Relaxed structures from a DFT study of these cases:
- butanal adsorbed on bare TiN(100)
- the reaction butanal → C4H8O* (in which its C bonds to the surface's N) on bare TiN(100)
- the reaction butanal → C4H7O* + H* (by C-H scission, on the surface's metal atoms) on bare TiN(100)
- the reaction butanal → C4H7O* + H* (by C-H scission, with the H going to the surface's N) on bare TiN(100)

They can include metastable forms and reference structures, such as a clean host or a free molecule. Learned potentials proposed many of the starting structures, and made any amorphous part.

A slab (C4H8N52OTi52), relaxed in r2SCAN+rVV10 with the first 52 atoms held:
117
Lattice="10.77 0 0 0 10.77 0 0 0 27.5" pbc="T T F"
N 0 0 6
Ti 2.071 0.414 6
N 4.142 0.828 6
Ti 6.214 1.243 6
N 8.285 1.657 6
Ti 10.356 2.071 6
N 1.657 2.485 6
Ti 3.728 2.9 6
N 5.799 3.314 6
Ti 7.87 3.728 6
N 9.942 4.142 6
Ti 1.243 4.557 6
N 3.314 4.971 6
Ti 5.385 5.385 6
N 7.456 5.799 6
Ti 9.527 6.214 6
N 0.828 6.628 6
Ti 2.9 7.042 6
N 4.971 7.456 6
Ti 7.042 7.87 6
N 9.113 8.285 6
Ti 0.414 8.699 6
N 2.485 9.113 6
Ti 4.557 9.527 6
N 6.628 9.942 6
Ti 8.699 10.356 6
Ti 0 0 8.112
N 2.071 0.414 8.112
Ti 4.142 0.828 8.112
N 6.214 1.243 8.112
Ti 8.285 1.657 8.112
N 10.356 2.071 8.112
Ti 1.657 2.485 8.112
N 3.728 2.9 8.112
Ti 5.799 3.314 8.112
N 7.87 3.728 8.112
Ti 9.942 4.142 8.112
N 1.243 4.557 8.112
Ti 3.314 4.971 8.112
N 5.385 5.385 8.112
Ti 7.456 5.799 8.112
N 9.527 6.214 8.112
Ti 0.828 6.628 8.112
N 2.9 7.042 8.112
Ti 4.971 7.456 8.112
N 7.042 7.87 8.112
Ti 9.113 8.285 8.112
N 0.414 8.699 8.112
Ti 2.485 9.113 8.112
N 4.557 9.527 8.112
Ti 6.628 9.942 8.112
N 8.699 10.356 8.112
Ti 2.049 0.409 10.226
N 4.139 0.826 10.242
Ti 6.221 1.247 10.233
N 8.285 1.656 10.24
Ti 10.352 2.043 10.236
N 1.654 2.48 10.247
Ti 3.728 2.897 10.229
N 5.801 3.316 10.242
Ti 7.875 3.734 10.232
N 9.942 4.143 10.247
Ti 1.241 4.546 10.227
N 3.314 4.968 10.24
Ti 5.388 5.388 10.232
N 7.459 5.803 10.246
Ti 9.523 6.242 10.226
N 0.828 6.628 10.24
Ti 2.899 7.04 10.229
N 4.978 7.459 10.243
Ti 7.071 7.877 10.226
Ti 0.384 8.716 10.217
N 2.48 9.111 10.241
Ti 4.557 9.527 10.221
N 6.632 9.944 10.235
Ti 8.726 10.34 10.215
N 9.114 8.286 10.278
N 10.768 10.767 10.261
Ti 4.148 0.825 12.234
Ti 1.655 2.478 12.245
Ti 5.8 3.316 12.239
Ti 9.944 4.138 12.235
Ti 3.312 4.969 12.236
Ti 7.466 5.808 12.242
Ti 0.833 6.622 12.226
Ti 4.963 7.456 12.234
Ti 2.499 9.111 12.229
Ti 6.619 9.944 12.22
Ti 8.275 1.664 12.254
N 0.453 8.673 12.278
N 8.663 10.381 12.253
N 2.069 0.406 12.397
N 6.207 1.244 12.386
N 10.356 2.068 12.395
N 3.728 2.898 12.391
N 7.87 3.736 12.391
N 1.244 4.551 12.39
N 5.386 5.388 12.39
N 9.534 6.218 12.386
N 2.903 7.038 12.391
N 7.047 7.876 12.382
N 4.557 9.526 12.388
Ti 10.761 10.764 12.448
Ti 9.122 8.308 12.588
O 9.419 8.855 14.31
H 8.715 1.661 14.462
C 10.264 9.994 14.511
H 7.7 0.225 14.773
H 0.465 9.609 14.874
C 8.431 0.905 15.22
C 9.688 0.125 15.591
H 10.469 0.833 15.896
H 6.923 2.216 16.076
C 7.801 1.647 16.39
H 9.452 10.289 16.48
H 8.511 2.344 16.84
H 7.487 0.945 17.165

A slab (C4H8N52OTi52), relaxed in r2SCAN+rVV10 with the first 52 atoms held:
117
Lattice="10.77 0 0 0 10.77 0 0 0 27.5" pbc="T T F"
N 0 0 6
Ti 2.071 0.414 6
N 4.142 0.828 6
Ti 6.214 1.243 6
N 8.285 1.657 6
Ti 10.356 2.071 6
N 1.657 2.485 6
Ti 3.728 2.9 6
N 5.799 3.314 6
Ti 7.87 3.728 6
N 9.942 4.142 6
Ti 1.243 4.557 6
N 3.314 4.971 6
Ti 5.385 5.385 6
N 7.456 5.799 6
Ti 9.527 6.214 6
N 0.828 6.628 6
Ti 2.9 7.042 6
N 4.971 7.456 6
Ti 7.042 7.87 6
N 9.113 8.285 6
Ti 0.414 8.699 6
N 2.485 9.113 6
Ti 4.557 9.527 6
N 6.628 9.942 6
Ti 8.699 10.356 6
Ti 0 0 8.112
N 2.071 0.414 8.112
Ti 4.142 0.828 8.112
N 6.214 1.243 8.112
Ti 8.285 1.657 8.112
N 10.356 2.071 8.112
Ti 1.657 2.485 8.112
N 3.728 2.9 8.112
Ti 5.799 3.314 8.112
N 7.87 3.728 8.112
Ti 9.942 4.142 8.112
N 1.243 4.557 8.112
Ti 3.314 4.971 8.112
N 5.385 5.385 8.112
Ti 7.456 5.799 8.112
N 9.527 6.214 8.112
Ti 0.828 6.628 8.112
N 2.9 7.042 8.112
Ti 4.971 7.456 8.112
N 7.042 7.87 8.112
Ti 9.113 8.285 8.112
N 0.414 8.699 8.112
Ti 2.485 9.113 8.112
N 4.557 9.527 8.112
Ti 6.628 9.942 8.112
N 8.699 10.356 8.112
Ti 2.044 0.409 10.246
N 4.137 0.827 10.243
Ti 6.218 1.242 10.221
N 8.287 1.657 10.242
Ti 10.359 2.054 10.231
N 1.657 2.483 10.241
Ti 3.729 2.898 10.225
N 5.801 3.313 10.241
Ti 7.876 3.728 10.232
N 9.943 4.139 10.237
Ti 1.24 4.549 10.228
N 3.313 4.969 10.241
Ti 5.386 5.385 10.226
N 7.457 5.801 10.24
Ti 9.528 6.216 10.228
N 0.828 6.63 10.241
Ti 2.899 7.042 10.227
N 4.97 7.457 10.239
Ti 7.04 7.873 10.225
N 9.114 8.286 10.244
Ti 0.411 8.718 10.222
N 2.483 9.113 10.243
Ti 4.552 9.529 10.221
N 6.633 9.944 10.243
Ti 8.725 10.362 10.243
N 0 0 10.259
Ti 4.143 0.828 12.235
Ti 8.281 1.655 12.236
Ti 1.662 2.486 12.235
Ti 5.799 3.314 12.235
Ti 9.942 4.154 12.236
Ti 3.314 4.971 12.236
Ti 7.455 5.801 12.234
Ti 0.831 6.623 12.23
Ti 4.97 7.457 12.234
Ti 9.113 8.284 12.237
Ti 2.485 9.113 12.238
Ti 6.627 9.94 12.234
N 0.42 8.681 12.348
Ti 0 0.002 12.409
N 2.099 0.42 12.381
N 6.213 1.244 12.391
N 10.353 2.08 12.36
N 3.731 2.902 12.39
N 7.868 3.732 12.393
N 1.244 4.557 12.392
N 5.385 5.386 12.392
N 9.528 6.217 12.39
N 2.9 7.04 12.393
N 7.039 7.869 12.39
N 4.558 9.526 12.389
N 8.672 10.352 12.378
O 10.761 10.643 14.443
H 9.482 4.232 14.706
H 9.086 1.859 14.841
H 0.711 2.629 14.751
H 0.189 4.964 15.365
C 10.381 0.338 15.539
C 10.211 4.186 15.528
C 0.073 2.808 15.623
C 9.785 1.691 15.677
H 9.651 4.431 16.433
H 10.534 10.494 16.436
H 0.721 2.742 16.502
H 9.22 1.764 16.61

A slab (C4H8N52OTi52), relaxed in r2SCAN+rVV10 with the first 52 atoms held:
117
Lattice="10.77 0 0 0 10.77 0 0 0 27.5" pbc="T T F"
N 0 0 6
Ti 2.071 0.414 6
N 4.142 0.828 6
Ti 6.214 1.243 6
N 8.285 1.657 6
Ti 10.356 2.071 6
N 1.657 2.485 6
Ti 3.728 2.9 6
N 5.799 3.314 6
Ti 7.87 3.728 6
N 9.942 4.142 6
Ti 1.243 4.557 6
N 3.314 4.971 6
Ti 5.385 5.385 6
N 7.456 5.799 6
Ti 9.527 6.214 6
N 0.828 6.628 6
Ti 2.9 7.042 6
N 4.971 7.456 6
Ti 7.042 7.87 6
N 9.113 8.285 6
Ti 0.414 8.699 6
N 2.485 9.113 6
Ti 4.557 9.527 6
N 6.628 9.942 6
Ti 8.699 10.356 6
Ti 0 0 8.112
N 2.071 0.414 8.112
Ti 4.142 0.828 8.112
N 6.214 1.243 8.112
Ti 8.285 1.657 8.112
N 10.356 2.071 8.112
Ti 1.657 2.485 8.112
N 3.728 2.9 8.112
Ti 5.799 3.314 8.112
N 7.87 3.728 8.112
Ti 9.942 4.142 8.112
N 1.243 4.557 8.112
Ti 3.314 4.971 8.112
N 5.385 5.385 8.112
Ti 7.456 5.799 8.112
N 9.527 6.214 8.112
Ti 0.828 6.628 8.112
N 2.9 7.042 8.112
Ti 4.971 7.456 8.112
N 7.042 7.87 8.112
Ti 9.113 8.285 8.112
N 0.414 8.699 8.112
Ti 2.485 9.113 8.112
N 4.557 9.527 8.112
Ti 6.628 9.942 8.112
N 8.699 10.356 8.112
Ti 2.063 0.402 10.234
N 4.14 0.827 10.238
Ti 6.215 1.244 10.218
N 8.288 1.652 10.237
Ti 10.361 2.057 10.229
N 1.658 2.49 10.24
Ti 3.73 2.896 10.216
N 5.8 3.314 10.234
Ti 7.868 3.731 10.214
N 9.942 4.145 10.238
Ti 1.242 4.576 10.237
N 3.314 4.971 10.236
Ti 5.384 5.384 10.215
N 7.457 5.798 10.238
Ti 9.531 6.242 10.228
N 0.823 6.635 10.235
Ti 2.883 7.047 10.236
N 4.972 7.456 10.237
Ti 7.057 7.871 10.216
Ti 0.404 8.695 10.2
N 2.479 9.111 10.238
Ti 4.548 9.525 10.233
N 6.627 9.94 10.24
Ti 8.715 10.335 10.227
N 0.003 10.763 10.235
N 9.116 8.285 10.291
Ti 0.004 0.088 12.243
Ti 4.141 0.842 12.232
Ti 8.27 1.665 12.226
Ti 1.665 2.506 12.235
Ti 5.798 3.31 12.229
Ti 9.934 4.114 12.227
Ti 3.332 4.967 12.228
Ti 7.455 5.768 12.231
Ti 0.841 6.55 12.249
Ti 4.99 7.446 12.228
Ti 2.574 9.118 12.237
Ti 6.608 9.962 12.235
N 9.522 6.19 12.348
N 8.687 10.372 12.325
N 2.082 0.419 12.389
N 6.213 1.246 12.388
N 10.352 2.076 12.406
N 3.733 2.901 12.387
N 7.864 3.724 12.385
N 1.247 4.551 12.401
N 5.385 5.376 12.384
N 2.913 7.039 12.375
N 7.031 7.862 12.409
Ti 8.983 8.248 12.435
N 4.563 9.53 12.405
N 0.467 8.713 12.618
C 0.044 8.992 14.029
H 10.762 10.136 14.183
O 9.576 8.471 14.27
H 1.362 6.495 14.384
H 2.077 8.905 14.787
C 1.074 8.542 15.071
C 1.09 7.04 15.303
H 0.085 6.716 15.578
H 3.123 6.915 16.044
H 0.831 9.039 16.016
C 2.115 6.624 16.349
H 2.108 5.544 16.503
H 1.906 7.103 17.308

A slab (C4H8N52OTi52), relaxed in r2SCAN+rVV10 with the first 52 atoms held:
117
Lattice="10.77 0 0 0 10.77 0 0 0 27.5" pbc="T T F"
N 0 0 6
Ti 2.071 0.414 6
N 4.142 0.828 6
Ti 6.214 1.243 6
N 8.285 1.657 6
Ti 10.356 2.071 6
N 1.657 2.485 6
Ti 3.728 2.9 6
N 5.799 3.314 6
Ti 7.87 3.728 6
N 9.942 4.142 6
Ti 1.243 4.557 6
N 3.314 4.971 6
Ti 5.385 5.385 6
N 7.456 5.799 6
Ti 9.527 6.214 6
N 0.828 6.628 6
Ti 2.9 7.042 6
N 4.971 7.456 6
Ti 7.042 7.87 6
N 9.113 8.285 6
Ti 0.414 8.699 6
N 2.485 9.113 6
Ti 4.557 9.527 6
N 6.628 9.942 6
Ti 8.699 10.356 6
Ti 0 0 8.112
N 2.071 0.414 8.112
Ti 4.142 0.828 8.112
N 6.214 1.243 8.112
Ti 8.285 1.657 8.112
N 10.356 2.071 8.112
Ti 1.657 2.485 8.112
N 3.728 2.9 8.112
Ti 5.799 3.314 8.112
N 7.87 3.728 8.112
Ti 9.942 4.142 8.112
N 1.243 4.557 8.112
Ti 3.314 4.971 8.112
N 5.385 5.385 8.112
Ti 7.456 5.799 8.112
N 9.527 6.214 8.112
Ti 0.828 6.628 8.112
N 2.9 7.042 8.112
Ti 4.971 7.456 8.112
N 7.042 7.87 8.112
Ti 9.113 8.285 8.112
N 0.414 8.699 8.112
Ti 2.485 9.113 8.112
N 4.557 9.527 8.112
Ti 6.628 9.942 8.112
N 8.699 10.356 8.112
Ti 2.073 0.413 10.228
N 4.144 0.827 10.24
Ti 6.215 1.242 10.23
N 8.286 1.654 10.241
Ti 10.357 2.071 10.222
N 1.654 2.493 10.243
Ti 3.725 2.902 10.231
N 5.797 3.316 10.242
Ti 7.865 3.737 10.232
N 9.939 4.145 10.235
Ti 1.237 4.585 10.227
N 3.31 4.973 10.245
Ti 5.38 5.39 10.232
N 7.458 5.8 10.241
Ti 9.541 6.24 10.214
Ti 2.871 7.037 10.228
N 4.97 7.456 10.247
Ti 7.07 7.867 10.235
Ti 0.397 8.669 10.218
N 2.485 9.113 10.24
Ti 4.566 9.525 10.226
N 6.633 9.939 10.247
Ti 8.705 10.332 10.226
N 0.002 10.765 10.242
N 0.826 6.629 10.278
N 9.116 8.282 10.261
Ti 0.002 0.013 12.229
Ti 4.144 0.827 12.237
Ti 8.287 1.663 12.233
Ti 1.657 2.477 12.234
Ti 5.797 3.315 12.239
Ti 9.939 4.134 12.221
Ti 3.305 4.98 12.243
Ti 4.977 7.459 12.236
Ti 2.492 9.118 12.227
Ti 6.634 9.94 12.245
Ti 7.449 5.788 12.253
N 9.502 6.177 12.254
N 0.44 8.737 12.278
N 2.075 0.418 12.39
N 6.215 1.242 12.392
N 10.357 2.072 12.388
N 3.725 2.901 12.39
N 7.869 3.721 12.385
N 1.237 4.561 12.381
N 5.377 5.385 12.392
N 2.895 7.048 12.386
N 7.045 7.87 12.396
Ti 9.116 8.273 12.448
N 4.562 9.528 12.389
N 8.706 10.354 12.396
Ti 0.804 6.638 12.588
O 0.258 6.936 14.311
H 7.465 6.203 14.465
C 9.888 7.779 14.51
H 8.909 5.208 14.795
H 10.27 8.752 14.87
C 8.22 5.937 15.231
C 8.986 7.205 15.591
H 8.27 7.983 15.886
H 6.923 4.424 16.1
C 7.478 5.314 16.404
H 9.591 6.983 16.485
H 6.766 6.021 16.837
H 8.176 5.024 17.191

A slab (C4H8N52OTi52), relaxed in r2SCAN+rVV10 with the first 52 atoms held:
117
Lattice="10.77 0 0 0 10.77 0 0 0 27.5" pbc="T T F"
N 0 0 6
Ti 2.071 0.414 6
N 4.142 0.828 6
Ti 6.214 1.243 6
N 8.285 1.657 6
Ti 10.356 2.071 6
N 1.657 2.485 6
Ti 3.728 2.9 6
N 5.799 3.314 6
Ti 7.87 3.728 6
N 9.942 4.142 6
Ti 1.243 4.557 6
N 3.314 4.971 6
Ti 5.385 5.385 6
N 7.456 5.799 6
Ti 9.527 6.214 6
N 0.828 6.628 6
Ti 2.9 7.042 6
N 4.971 7.456 6
Ti 7.042 7.87 6
N 9.113 8.285 6
Ti 0.414 8.699 6
N 2.485 9.113 6
Ti 4.557 9.527 6
N 6.628 9.942 6
Ti 8.699 10.356 6
Ti 0 0 8.112
N 2.071 0.414 8.112
Ti 4.142 0.828 8.112
N 6.214 1.243 8.112
Ti 8.285 1.657 8.112
N 10.356 2.071 8.112
Ti 1.657 2.485 8.112
N 3.728 2.9 8.112
Ti 5.799 3.314 8.112
N 7.87 3.728 8.112
Ti 9.942 4.142 8.112
N 1.243 4.557 8.112
Ti 3.314 4.971 8.112
N 5.385 5.385 8.112
Ti 7.456 5.799 8.112
N 9.527 6.214 8.112
Ti 0.828 6.628 8.112
N 2.9 7.042 8.112
Ti 4.971 7.456 8.112
N 7.042 7.87 8.112
Ti 9.113 8.285 8.112
N 0.414 8.699 8.112
Ti 2.485 9.113 8.112
N 4.557 9.527 8.112
Ti 6.628 9.942 8.112
N 8.699 10.356 8.112
Ti 2.053 0.412 10.223
N 4.14 0.828 10.24
Ti 6.222 1.24 10.228
N 8.287 1.657 10.242
Ti 10.36 2.044 10.246
N 1.657 2.484 10.243
Ti 3.728 2.899 10.227
N 5.801 3.313 10.24
Ti 7.872 3.73 10.225
N 9.943 4.137 10.243
Ti 1.242 4.552 10.222
N 3.313 4.97 10.239
Ti 5.385 5.386 10.226
N 7.457 5.802 10.241
Ti 9.529 6.218 10.221
N 0.827 6.633 10.243
Ti 2.898 7.04 10.225
N 4.97 7.457 10.24
Ti 7.042 7.877 10.232
N 9.113 8.286 10.242
Ti 0.408 8.724 10.242
N 2.484 9.114 10.243
Ti 4.555 9.529 10.228
N 6.631 9.944 10.238
Ti 8.716 10.359 10.232
N -0.001 0.001 10.259
Ti 4.147 0.831 12.23
Ti 8.283 1.662 12.237
Ti 1.658 2.485 12.238
Ti 5.799 3.314 12.235
Ti 9.943 4.143 12.235
Ti 3.314 4.97 12.234
Ti 7.456 5.799 12.236
Ti 0.83 6.626 12.235
Ti 4.969 7.455 12.234
Ti 9.115 8.281 12.236
Ti 2.487 9.113 12.236
Ti 6.616 9.942 12.236
N 2.09 0.421 12.348
Ti 10.767 0.002 12.409
N 6.213 1.244 12.393
N 10.351 2.097 12.383
N 3.73 2.9 12.392
N 7.868 3.732 12.39
N 1.244 4.558 12.389
N 5.384 5.385 12.392
N 9.526 6.213 12.392
N 2.901 7.04 12.39
N 7.038 7.868 12.392
N 0.419 8.672 12.375
N 4.553 9.528 12.389
N 8.69 10.354 12.36
O 0.141 10.738 14.446
H 6.565 9.464 14.664
H 8.183 0.684 14.763
H 8.927 9.048 14.813
H 5.837 0.167 15.341
C 6.607 10.181 15.497
C 10.454 10.324 15.534
C 7.989 0.03 15.62
C 9.098 9.733 15.661
H 6.349 9.605 16.39
H 0.306 10.438 16.431
H 8.051 0.656 16.514
H 9.019 9.151 16.584

A slab (C4H8N52OTi52), relaxed in r2SCAN+rVV10 with the first 52 atoms held:
117
Lattice="10.77 0 0 0 10.77 0 0 0 27.5" pbc="T T F"
N 0 0 6
Ti 2.071 0.414 6
N 4.142 0.828 6
Ti 6.214 1.243 6
N 8.285 1.657 6
Ti 10.356 2.071 6
N 1.657 2.485 6
Ti 3.728 2.9 6
N 5.799 3.314 6
Ti 7.87 3.728 6
N 9.942 4.142 6
Ti 1.243 4.557 6
N 3.314 4.971 6
Ti 5.385 5.385 6
N 7.456 5.799 6
Ti 9.527 6.214 6
N 0.828 6.628 6
Ti 2.9 7.042 6
N 4.971 7.456 6
Ti 7.042 7.87 6
N 9.113 8.285 6
Ti 0.414 8.699 6
N 2.485 9.113 6
Ti 4.557 9.527 6
N 6.628 9.942 6
Ti 8.699 10.356 6
Ti 0 0 8.112
N 2.071 0.414 8.112
Ti 4.142 0.828 8.112
N 6.214 1.243 8.112
Ti 8.285 1.657 8.112
N 10.356 2.071 8.112
Ti 1.657 2.485 8.112
N 3.728 2.9 8.112
Ti 5.799 3.314 8.112
N 7.87 3.728 8.112
Ti 9.942 4.142 8.112
N 1.243 4.557 8.112
Ti 3.314 4.971 8.112
N 5.385 5.385 8.112
Ti 7.456 5.799 8.112
N 9.527 6.214 8.112
Ti 0.828 6.628 8.112
N 2.9 7.042 8.112
Ti 4.971 7.456 8.112
N 7.042 7.87 8.112
Ti 9.113 8.285 8.112
N 0.414 8.699 8.112
Ti 2.485 9.113 8.112
N 4.557 9.527 8.112
Ti 6.628 9.942 8.112
N 8.699 10.356 8.112
Ti 2.076 0.413 10.231
N 4.144 0.827 10.241
Ti 6.216 1.241 10.232
N 8.287 1.65 10.244
Ti 10.355 2.071 10.222
N 1.655 2.489 10.241
Ti 3.726 2.901 10.231
N 5.797 3.315 10.241
Ti 7.868 3.73 10.229
N 9.94 4.146 10.242
Ti 1.238 4.578 10.228
N 3.31 4.972 10.246
Ti 5.375 5.388 10.229
N 7.458 5.799 10.241
Ti 9.543 6.242 10.217
Ti 2.873 7.04 10.231
N 4.973 7.456 10.249
Ti 7.072 7.874 10.227
Ti 0.395 8.671 10.213
N 2.485 9.112 10.243
Ti 4.566 9.524 10.229
N 6.633 9.939 10.245
Ti 8.706 10.326 10.227
N 0.003 10.766 10.238
N 0.825 6.629 10.258
N 9.114 8.283 10.278
Ti 0.005 0.009 12.224
Ti 4.144 0.827 12.239
Ti 8.283 1.664 12.235
Ti 1.656 2.481 12.235
Ti 5.797 3.316 12.238
Ti 9.939 4.126 12.231
Ti 3.308 4.975 12.246
Ti 7.451 5.794 12.229
Ti 4.966 7.455 12.239
Ti 2.495 9.12 12.237
Ti 6.637 9.933 12.243
N 9.503 6.172 12.283
N 0.443 8.737 12.252
N 2.074 0.418 12.39
N 6.216 1.242 12.391
N 10.355 2.069 12.388
N 3.726 2.9 12.391
N 7.867 3.724 12.39
N 1.235 4.559 12.398
N 5.379 5.385 12.392
Ti 0.812 6.629 12.44
N 2.895 7.049 12.388
N 7.049 7.865 12.387
N 4.564 9.527 12.39
N 8.705 10.352 12.381
Ti 9.135 8.278 12.595
O 9.676 7.987 14.315
C 0.101 7.217 14.49
H 1.523 8.827 14.699
H 10.593 6.299 15.038
H 2.532 6.396 14.988
C 1.124 7.989 15.304
H 3.899 8.455 15.293
C 2.275 7.108 15.782
C 3.517 7.902 16.16
H 0.646 8.476 16.167
H 4.319 7.257 16.524
H 1.937 6.508 16.633
H 3.298 8.636 16.939

A slab (C4H8N52OTi52, net moment 0.8 μB), relaxed in r2SCAN+rVV10 with the first 52 atoms held:
117
Lattice="10.77 0 0 0 10.77 0 0 0 27.5" pbc="T T F"
N 0 0 6
Ti 2.071 0.414 6
N 4.142 0.828 6
Ti 6.214 1.243 6
N 8.285 1.657 6
Ti 10.356 2.071 6
N 1.657 2.485 6
Ti 3.728 2.9 6
N 5.799 3.314 6
Ti 7.87 3.728 6
N 9.942 4.142 6
Ti 1.243 4.557 6
N 3.314 4.971 6
Ti 5.385 5.385 6
N 7.456 5.799 6
Ti 9.527 6.214 6
N 0.828 6.628 6
Ti 2.9 7.042 6
N 4.971 7.456 6
Ti 7.042 7.87 6
N 9.113 8.285 6
Ti 0.414 8.699 6
N 2.485 9.113 6
Ti 4.557 9.527 6
N 6.628 9.942 6
Ti 8.699 10.356 6
Ti 0 0 8.112
N 2.071 0.414 8.112
Ti 4.142 0.828 8.112
N 6.214 1.243 8.112
Ti 8.285 1.657 8.112
N 10.356 2.071 8.112
Ti 1.657 2.485 8.112
N 3.728 2.9 8.112
Ti 5.799 3.314 8.112
N 7.87 3.728 8.112
Ti 9.942 4.142 8.112
N 1.243 4.557 8.112
Ti 3.314 4.971 8.112
N 5.385 5.385 8.112
Ti 7.456 5.799 8.112
N 9.527 6.214 8.112
Ti 0.828 6.628 8.112
N 2.9 7.042 8.112
Ti 4.971 7.456 8.112
N 7.042 7.87 8.112
Ti 9.113 8.285 8.112
N 0.414 8.699 8.112
Ti 2.485 9.113 8.112
N 4.557 9.527 8.112
Ti 6.628 9.942 8.112
N 8.699 10.356 8.112
Ti 2.073 0.407 10.233
N 4.144 0.827 10.24
Ti 6.216 1.243 10.228
N 8.286 1.652 10.242
Ti 10.355 2.064 10.226
N 1.657 2.483 10.24
Ti 3.728 2.899 10.226
N 5.8 3.315 10.24
Ti 7.871 3.732 10.225
N 9.94 4.147 10.242
Ti 1.241 4.556 10.226
N 3.312 4.972 10.24
Ti 5.383 5.387 10.227
N 7.456 5.801 10.242
Ti 9.521 6.239 10.224
N 0.826 6.628 10.24
Ti 2.895 7.047 10.229
N 4.975 7.458 10.243
Ti 7.065 7.874 10.228
Ti 0.392 8.697 10.232
N 2.481 9.111 10.241
Ti 4.558 9.525 10.228
N 6.629 9.941 10.243
Ti 8.705 10.332 10.228
N 0 10.769 10.235
N 9.113 8.285 10.275
Ti 0.001 0.002 12.231
Ti 4.144 0.829 12.235
Ti 8.283 1.664 12.232
Ti 1.657 2.487 12.235
Ti 5.799 3.315 12.235
Ti 9.944 4.134 12.231
Ti 3.312 4.971 12.235
Ti 7.459 5.8 12.236
Ti 0.827 6.624 12.231
Ti 4.966 7.454 12.235
Ti 2.493 9.111 12.245
Ti 6.624 9.942 12.237
N 0.433 8.7 12.346
N 2.072 0.418 12.387
N 6.214 1.245 12.392
N 10.355 2.072 12.391
N 3.728 2.9 12.392
N 7.87 3.729 12.39
N 1.242 4.555 12.391
N 5.383 5.385 12.39
N 9.53 6.193 12.352
N 2.899 7.038 12.391
N 7.026 7.865 12.37
N 4.559 9.528 12.393
N 8.695 10.374 12.36
Ti 9.107 8.295 12.489
O 9.239 8.258 14.421
H 2.489 9.786 14.641
H 10.736 10.368 14.612
H 1.875 8.172 15.092
C 9.872 8.626 15.472
C 2.226 9.131 15.484
C 10.582 9.932 15.609
H 3.144 8.952 16.046
H 9.944 10.652 16.145
C 1.156 9.808 16.333
H 9.816 7.978 16.353
H 1.5 0.031 16.634
H 1.002 9.241 17.257

A slab (C4H8N52OTi52), relaxed in r2SCAN+rVV10 with the first 52 atoms held:
117
Lattice="10.77 0 0 0 10.77 0 0 0 27.5" pbc="T T F"
N 0 0 6
Ti 2.071 0.414 6
N 4.142 0.828 6
Ti 6.214 1.243 6
N 8.285 1.657 6
Ti 10.356 2.071 6
N 1.657 2.485 6
Ti 3.728 2.9 6
N 5.799 3.314 6
Ti 7.87 3.728 6
N 9.942 4.142 6
Ti 1.243 4.557 6
N 3.314 4.971 6
Ti 5.385 5.385 6
N 7.456 5.799 6
Ti 9.527 6.214 6
N 0.828 6.628 6
Ti 2.9 7.042 6
N 4.971 7.456 6
Ti 7.042 7.87 6
N 9.113 8.285 6
Ti 0.414 8.699 6
N 2.485 9.113 6
Ti 4.557 9.527 6
N 6.628 9.942 6
Ti 8.699 10.356 6
Ti 0 0 8.112
N 2.071 0.414 8.112
Ti 4.142 0.828 8.112
N 6.214 1.243 8.112
Ti 8.285 1.657 8.112
N 10.356 2.071 8.112
Ti 1.657 2.485 8.112
N 3.728 2.9 8.112
Ti 5.799 3.314 8.112
N 7.87 3.728 8.112
Ti 9.942 4.142 8.112
N 1.243 4.557 8.112
Ti 3.314 4.971 8.112
N 5.385 5.385 8.112
Ti 7.456 5.799 8.112
N 9.527 6.214 8.112
Ti 0.828 6.628 8.112
N 2.9 7.042 8.112
Ti 4.971 7.456 8.112
N 7.042 7.87 8.112
Ti 9.113 8.285 8.112
N 0.414 8.699 8.112
Ti 2.485 9.113 8.112
N 4.557 9.527 8.112
Ti 6.628 9.942 8.112
N 8.699 10.356 8.112
Ti 2.077 0.382 10.226
N 4.143 0.827 10.243
Ti 6.217 1.24 10.23
N 8.288 1.65 10.241
Ti 10.357 2.066 10.224
N 1.657 2.483 10.241
Ti 3.726 2.896 10.228
N 5.797 3.314 10.239
Ti 7.869 3.73 10.227
N 9.941 4.147 10.241
Ti 1.241 4.577 10.233
N 3.308 4.978 10.245
Ti 5.375 5.387 10.228
N 7.456 5.802 10.238
Ti 9.538 6.244 10.224
Ti 2.874 7.069 10.241
N 4.968 7.456 10.247
Ti 7.058 7.876 10.222
Ti 0.426 8.687 10.24
N 2.484 9.112 10.237
Ti 4.537 9.52 10.224
N 6.627 9.939 10.243
Ti 8.711 10.329 10.231
N 0.004 10.765 10.245
N 0.828 6.63 10.256
N 9.117 8.286 10.279
Ti 4.145 0.832 12.241
Ti 8.285 1.658 12.235
Ti 1.656 2.487 12.23
Ti 5.796 3.315 12.236
Ti 9.943 4.129 12.228
Ti 3.306 4.969 12.241
Ti 7.45 5.799 12.224
Ti 4.961 7.452 12.24
Ti 6.634 9.938 12.235
Ti 0.005 10.764 12.242
N 9.509 6.185 12.297
Ti 0.816 6.633 12.336
N 0.426 8.716 12.315
N 2.072 0.433 12.352
N 6.216 1.243 12.388
N 10.357 2.071 12.386
N 3.727 2.9 12.39
N 7.868 3.726 12.389
N 1.237 4.551 12.38
N 5.381 5.384 12.387
N 2.907 7.037 12.375
N 7.032 7.867 12.363
Ti 2.513 9.135 12.443
N 4.572 9.533 12.352
N 8.701 10.357 12.387
Ti 9.102 8.289 12.481
H 2.563 9.233 14.199
O 9.357 7.995 14.397
H 1.255 7.872 14.733
C 10.099 7.002 14.825
C 0.69 6.954 14.894
H 2.275 5.513 14.986
H 9.54 6.106 15.141
H 0.751 4.946 15.637
C 1.404 5.825 15.58
H 2.543 7.088 16.922
C 1.888 6.217 16.977
H 2.441 5.403 17.45
H 1.043 6.478 17.616
